Relaxed structures: BaTiO3/CaSnO3 on BaTiO3(001)

Each layer is strained to the substrate's lattice, and an alloy is one ordered cell. In a superlattice, the layers' middles were held while the interfaces relaxed.

Bulk CaSnO3, strained in its (001) plane, started from a⁻a⁻c⁺ tilts (CaSnO3), relaxed in r2SCAN:
{"group": "Pnma", "cell": {"a": 5.649, "b": 7.848, "c": 5.649}, "sites": [["Ca", "4c", 0.0481, 0.75, 0.4889], ["O", "4c", 0.0383, 0.25, 0.1035], ["O", "8d", 0.2026, 0.0535, 0.701], ["Sn", "4a", 0, 0, 0]]}

Bulk CaSnO3, strained in its (001) plane, started from a⁻a⁻c⁻ tilts (CaSnO3), relaxed in r2SCAN:
{"group": "Imma", "cell": {"a": 5.649, "b": 7.89, "c": 5.649}, "sites": [["Ca", "4e", 0, 0.25, 0.5214], ["O", "4e", 0, 0.25, 0.1096], ["O", "8g", 0.25, 0.0614, 0.75], ["Sn", "4a", 0, 0, 0]]}

A superlattice of the two layers (11 Ba, 13 Ca, 72 O, 13 Sn and 11 Ti atoms), relaxed in r2SCAN:
120
Lattice="5.649 0 0 0 5.649 0 0 0 47.4726" pbc="T T T"
O 4.172 1.267 0.114
O 4.404 4.153 0.114
O 0.08 0 2.011
Ba 0.01 2.805 2.024
O 2.71 2.821 2.016
Ba 2.834 5.628 2.017
O 1.369 1.38 4.033
O 4.183 1.432 3.973
Ti 2.913 2.815 4.018
O 1.355 4.241 4.031
O 4.176 4.21 3.973
Ti 0.112 5.639 3.968
Ba 0.013 2.82 6.009
O 2.822 2.821 5.991
Ba 2.842 5.645 6.006
O 5.624 5.646 6.015
Ti 0 0 7.988
O 1.412 1.412 7.987
O 4.237 1.412 7.988
Ti 2.825 2.825 7.988
O 1.412 4.237 7.987
O 4.237 4.237 7.988
O 0 0 9.984
Ba 2.825 0 9.984
Ba 0 2.824 9.984
O 2.824 2.824 9.984
Ti 0 0 11.981
O 1.412 1.412 11.982
O 4.237 1.412 11.981
Ti 2.825 2.825 11.981
O 1.412 4.237 11.982
O 4.237 4.237 11.981
O 0 0 13.978
Ba 2.824 0 13.978
Ba 0 2.825 13.978
O 2.825 2.825 13.978
O 1.423 1.468 15.968
O 4.214 1.47 15.989
Ti 2.817 2.731 15.976
O 1.391 4.291 15.963
O 4.253 4.291 15.985
Ti 0 5.553 15.975
Ba 2.811 0.008 17.963
O 2.777 2.834 17.97
Ba 5.648 2.829 17.961
O 0.028 5.641 17.971
O 4.243 1.368 19.873
O 4.194 4.212 19.92
Ti 5.621 0.114 19.971
Ti 2.846 2.95 19.973
O 1.402 1.316 20.055
O 1.458 4.215 20.064
Ca 2.877 0.194 21.782
O 5.316 0 21.913
O 2.994 2.627 21.884
Ba 0.017 2.894 21.89
O 1.809 4.583 23.53
O 1.182 1.678 23.795
Sn 2.835 2.831 23.955
Sn 0.074 5.629 23.95
O 4.036 1.18 24.259
O 4.544 3.978 24.292
Ca 2.906 5.422 25.841
O 0.58 0.148 25.926
Ca 5.636 2.537 25.906
O 2.294 3.091 25.913
O 3.976 1.149 27.415
O 4.542 3.955 27.453
Sn 2.848 2.837 27.866
Sn 0.008 5.639 27.872
O 1.15 1.679 28.257
O 1.691 4.492 28.319
Ca 2.763 0.274 29.822
O 3.423 2.597 29.823
Ca 0.076 3.096 29.806
O 5.059 5.436 29.823
O 1.136 1.68 31.356
O 1.689 4.504 31.356
Sn 0 0 31.776
Sn 2.825 2.825 31.776
O 3.96 1.145 32.196
O 4.513 3.969 32.196
O 0.585 0.217 33.738
Ca 5.586 2.553 33.738
O 2.24 3.041 33.738
Ca 2.887 5.378 33.738
O 3.96 1.145 35.28
O 4.513 3.969 35.28
Sn 0 0 35.7
Sn 2.825 2.825 35.7
O 1.136 1.68 36.12
O 1.689 4.504 36.12
Ca 2.762 0.271 37.662
O 3.409 2.608 37.662
Ca 0.063 3.096 37.662
O 5.064 5.432 37.662
O 1.139 1.683 39.197
O 1.687 4.508 39.197
Sn 0.003 0.007 39.618
Sn 2.824 2.831 39.616
O 3.967 1.158 40.046
O 4.508 3.983 40.05
O 0.599 0.229 41.573
Ca 5.576 2.562 41.588
O 2.23 3.056 41.572
Ca 2.9 5.385 41.58
O 3.963 1.153 43.118
O 4.515 3.983 43.139
Sn 0.017 0.011 43.526
Sn 2.807 2.827 43.519
O 1.116 1.71 43.959
O 1.703 4.528 43.967
O 3.354 2.641 45.46
O 5.182 5.517 45.508
Ca 2.783 0.226 45.555
Ca 0.029 3.072 45.554
O 1.279 1.487 47.173
O 1.505 4.389 47.159
Ti 5.569 0.03 47.377
Sn 2.833 2.852 47.418
